Relaxed structures: Pm-3m PrHg(100) on P4/nmm NaMgAs(001)

5 cells of PrHg(100) on 4 of NaMgAs(001), with [02-1] along [100]; the film is strained by +2.1% and +2.1% in the plane and −4.0% along its normal. The learned potential PET-MAD placed the film on the substrate, for up to three pairs of terminations. DFT then relaxed up to 6 Å on each side of the interface, with the rest of the substrate held and the rest of the film rigid, and the same atoms of each slab alone.

The interface (24 As, 20 Hg, 24 Mg, 24 Na and 20 Pr atoms), relaxed in r2SCAN+rVV10:
112
Lattice="8.7307 0 0 0 8.7307 0 0 0 48" pbc="T T F"
Na 4.359 2.186 6.636
Na 8.724 2.186 6.636
Na 4.359 6.552 6.636
Na 8.724 6.552 6.636
As 2.172 0.003 7.557
As 6.537 0.003 7.557
As 2.172 4.369 7.557
As 6.537 4.369 7.557
Mg 4.353 -0.001 9.114
Mg 8.718 -0.001 9.114
Mg 2.173 2.184 9.116
Mg 6.538 2.184 9.116
Mg 4.353 4.365 9.114
Mg 8.718 4.365 9.114
Mg 2.173 6.549 9.116
Mg 6.538 6.549 9.116
As 4.358 2.185 10.644
As 8.723 2.185 10.644
As 4.358 6.55 10.644
As 8.723 6.55 10.644
Na 2.183 0 11.659
Na 6.548 0 11.659
Na 2.183 4.365 11.659
Na 6.548 4.365 11.659
Na 0 2.183 13.567
Na 4.365 2.183 13.567
Na 0 6.548 13.567
Na 4.365 6.548 13.567
As 2.183 0 14.612
As 6.548 0 14.612
As 2.183 4.365 14.612
As 6.548 4.365 14.612
Mg 0 0 16.155
Mg 4.365 0 16.155
Mg 2.183 2.183 16.155
Mg 6.548 2.183 16.155
Mg 0 4.365 16.155
Mg 4.365 4.365 16.155
Mg 2.183 6.548 16.155
Mg 6.548 6.548 16.155
As 0 2.183 17.698
As 4.365 2.183 17.698
As 0 6.548 17.698
As 4.365 6.548 17.698
Na 2.183 0 18.743
Na 6.548 0 18.743
Na 2.183 4.365 18.743
Na 6.548 4.365 18.743
Na 0 2.183 20.651
Na 4.365 2.183 20.651
Na 0 6.548 20.651
Na 4.365 6.548 20.651
As 2.172 0.029 21.724
As 6.566 0.018 21.715
As 2.187 4.378 21.712
As 6.565 4.381 21.691
Mg 4.37 0.015 23.242
Mg 6.562 2.206 23.244
Mg 0.01 4.388 23.246
Mg 2.187 6.57 23.249
Mg 0.006 0.023 23.306
Mg 2.188 2.208 23.299
Mg 4.381 4.381 23.252
Mg 6.558 6.56 23.254
As 0.004 2.221 24.845
As 4.387 2.21 24.805
As 4.387 6.546 24.79
As 8.72 6.571 24.843
Na 6.43 0.061 25.812
Na 6.72 4.322 25.798
Na 2.118 4.591 25.838
Na 2.356 8.615 25.914
Pr 4.422 2.442 27.918
Pr 4.665 6.193 27.945
Pr 0.21 2.221 27.986
Pr 8.542 6.76 28.045
Hg 6.092 0.008 28.825
Hg 2.035 4.83 28.942
Hg 6.785 4.284 29.257
Pr 2.794 8.236 29.428
Hg 8.354 0.695 30.526
Hg 2.599 2.398 30.48
Pr 6.864 6.859 31.634
Pr 5.534 1.79 31.724
Pr 0.073 3.753 31.809
Pr 3.627 5.197 31.834
Pr 1.854 8.711 32.362
Hg 7.995 0.888 33.759
Hg 2.756 2.634 33.759
Hg 6.249 4.38 33.759
Hg 1.01 6.127 33.759
Hg 4.503 7.873 33.759
Pr 1.883 0.015 35.594
Pr 5.376 1.761 35.594
Pr 0.137 3.507 35.594
Pr 3.629 5.253 35.594
Pr 7.122 7 35.594
Hg 8 0.891 37.53
Hg 2.761 2.637 37.53
Hg 6.253 4.383 37.53
Hg 1.015 6.13 37.53
Hg 4.507 7.876 37.53
Pr 1.887 0.005 39.456
Pr 5.379 1.751 39.456
Pr 0.141 3.497 39.456
Pr 3.633 5.243 39.456
Pr 7.125 6.989 39.456
Hg 7.997 0.877 41.187
Hg 2.758 2.623 41.187
Hg 6.25 4.369 41.187
Hg 1.012 6.115 41.187
Hg 4.504 7.862 41.187

The strained slab of Pm-3m PrHg(100) alone (20 Hg and 20 Pr atoms), relaxed in r2SCAN+rVV10:
40
Lattice="8.7307 0 0 0 8.7307 0 0 0 26.88" pbc="T T F"
Pr 5.579 1.745 7.179
Pr 0.341 3.491 7.179
Pr 3.833 5.237 7.179
Pr 7.325 6.983 7.179
Pr 2.087 8.729 7.179
Hg 8.2 0.871 8.691
Hg 2.961 2.617 8.691
Hg 6.453 4.363 8.691
Hg 1.215 6.109 8.691
Hg 4.707 7.856 8.691
Pr 5.58 1.745 10.719
Pr 0.341 3.491 10.719
Pr 3.833 5.237 10.719
Pr 7.326 6.983 10.719
Pr 2.087 8.729 10.719
Hg 8.197 0.873 12.537
Hg 2.959 2.619 12.537
Hg 6.451 4.365 12.537
Hg 1.213 6.112 12.537
Hg 4.705 7.858 12.537
Pr 2.086 0 14.373
Pr 5.578 1.746 14.373
Pr 0.339 3.492 14.373
Pr 3.832 5.239 14.373
Pr 7.324 6.985 14.373
Hg 8.202 0.876 16.309
Hg 2.963 2.622 16.309
Hg 6.456 4.369 16.309
Hg 1.217 6.115 16.309
Hg 4.71 7.861 16.309
Pr 5.581 1.736 18.234
Pr 0.343 3.482 18.234
Pr 3.835 5.228 18.234
Pr 7.327 6.974 18.234
Pr 2.089 8.72 18.234
Hg 8.199 0.862 19.965
Hg 2.961 2.608 19.965
Hg 6.453 4.354 19.965
Hg 1.214 6.101 19.965
Hg 4.707 7.847 19.965

The interface (24 As, 20 Hg, 24 Mg, 24 Na and 20 Pr atoms), relaxed in r2SCAN+rVV10:
112
Lattice="8.7307 0 0 0 8.7307 0 0 0 48" pbc="T T F"
Na 4.359 2.186 6.807
Na 8.724 2.186 6.807
Na 4.359 6.552 6.807
Na 8.724 6.552 6.807
As 2.172 0.003 7.728
As 6.537 0.003 7.728
As 2.172 4.369 7.728
As 6.537 4.369 7.728
Mg 4.353 -0.001 9.286
Mg 8.718 -0.001 9.286
Mg 2.173 2.184 9.287
Mg 6.538 2.184 9.287
Mg 4.353 4.365 9.286
Mg 8.718 4.365 9.286
Mg 2.173 6.549 9.287
Mg 6.538 6.549 9.287
As 4.358 2.185 10.816
As 8.723 2.185 10.816
As 4.358 6.55 10.816
As 8.723 6.55 10.816
Na 2.183 0 11.83
Na 6.548 0 11.83
Na 2.183 4.365 11.83
Na 6.548 4.365 11.83
Na 0 2.183 13.739
Na 4.365 2.183 13.739
Na 0 6.548 13.739
Na 4.365 6.548 13.739
As 2.183 0 14.784
As 6.548 0 14.784
As 2.183 4.365 14.784
As 6.548 4.365 14.784
Mg 0 0 16.326
Mg 4.365 0 16.326
Mg 2.183 2.183 16.326
Mg 6.548 2.183 16.326
Mg 0 4.365 16.326
Mg 4.365 4.365 16.326
Mg 2.183 6.548 16.326
Mg 6.548 6.548 16.326
As 0 2.183 17.869
As 4.365 2.183 17.869
As 0 6.548 17.869
As 4.365 6.548 17.869
Na 2.183 0 18.914
Na 6.548 0 18.914
Na 2.183 4.365 18.914
Na 6.548 4.365 18.914
Na 0 2.183 20.823
Na 4.365 2.183 20.823
Na 0 6.548 20.823
Na 4.365 6.548 20.823
As 2.146 4.374 21.862
As 6.56 4.399 21.86
As 2.17 8.691 21.863
As 6.586 8.715 21.861
Mg 2.169 2.154 23.366
Mg 6.563 2.205 23.363
Mg 4.341 4.375 23.365
Mg 4.392 8.71 23.364
Mg 0.016 0.003 23.456
Mg 8.716 4.359 23.457
Mg 2.189 6.527 23.458
Mg 6.544 6.559 23.455
As 4.369 2.173 24.888
As 8.727 2.184 24.928
As 4.369 6.541 24.928
As 0 6.549 25.011
Na 6.644 0.573 26.161
Na 2.121 3.721 26.179
Na 5.941 4.432 26.172
Na 2.789 8.637 26.166
Pr 0.022 6.5 27.907
Hg 7.966 3.395 28.114
Hg 0.858 0.832 28.221
Hg 4.389 2.135 28.203
Hg 3.111 5.706 28.169
Hg 5.676 7.327 28.169
Pr 5.587 4.7 30.042
Pr 6.96 0.983 30.059
Pr 1.831 3.329 30.056
Pr 3.243 8.307 30.074
Hg 0.854 0.486 31.899
Hg 4.399 2.163 31.876
Hg 7.956 3.836 31.915
Hg 2.741 5.692 31.913
Hg 6.087 7.319 31.897
Pr 7.026 1.278 33.689
Pr 1.788 3.025 33.689
Pr 5.28 4.771 33.689
Pr 0.042 6.517 33.689
Pr 3.534 8.263 33.689
Hg 0.915 0.405 35.525
Hg 4.407 2.152 35.525
Hg 7.899 3.898 35.525
Hg 2.661 5.644 35.525
Hg 6.153 7.39 35.525
Pr 7.028 1.275 37.393
Pr 1.789 3.021 37.393
Pr 5.282 4.767 37.393
Pr 0.043 6.513 37.393
Pr 3.535 8.259 37.393
Hg 0.92 0.399 39.484
Hg 4.412 2.145 39.484
Hg 7.905 3.892 39.484
Hg 2.666 5.638 39.484
Hg 6.159 7.384 39.484
Pr 7.035 1.267 41.141
Pr 1.796 3.013 41.141
Pr 5.289 4.759 41.141
Pr 0.05 6.505 41.141
Pr 3.543 8.251 41.141

The strained slab of Pm-3m PrHg(100) alone (20 Hg and 20 Pr atoms), relaxed in r2SCAN+rVV10:
40
Lattice="8.7307 0 0 0 8.7307 0 0 0 26.88" pbc="T T F"
Hg 0.92 0.408 7.077
Hg 4.412 2.154 7.077
Hg 7.905 3.901 7.077
Hg 2.666 5.647 7.077
Hg 6.158 7.393 7.077
Pr 7.032 1.281 8.779
Pr 1.793 3.027 8.779
Pr 5.285 4.773 8.779
Pr 0.047 6.519 8.779
Pr 3.539 8.265 8.779
Hg 0.919 0.413 10.692
Hg 4.412 2.159 10.692
Hg 7.904 3.905 10.692
Hg 2.666 5.651 10.692
Hg 6.158 7.398 10.692
Pr 7.03 1.286 12.518
Pr 1.792 3.032 12.518
Pr 5.284 4.779 12.518
Pr 0.046 6.525 12.518
Pr 3.538 8.271 12.518
Hg 0.919 0.413 14.354
Hg 4.411 2.159 14.354
Hg 7.903 3.905 14.354
Hg 2.665 5.652 14.354
Hg 6.157 7.398 14.354
Pr 7.032 1.282 16.222
Pr 1.793 3.029 16.222
Pr 5.285 4.775 16.222
Pr 0.047 6.521 16.222
Pr 3.539 8.267 16.222
Hg 0.924 0.407 18.313
Hg 4.416 2.153 18.313
Hg 7.909 3.899 18.313
Hg 2.67 5.645 18.313
Hg 6.163 7.391 18.313
Pr 7.039 1.274 19.969
Pr 1.8 3.021 19.969
Pr 5.293 4.767 19.969
Pr 0.054 6.513 19.969
Pr 3.546 8.259 19.969
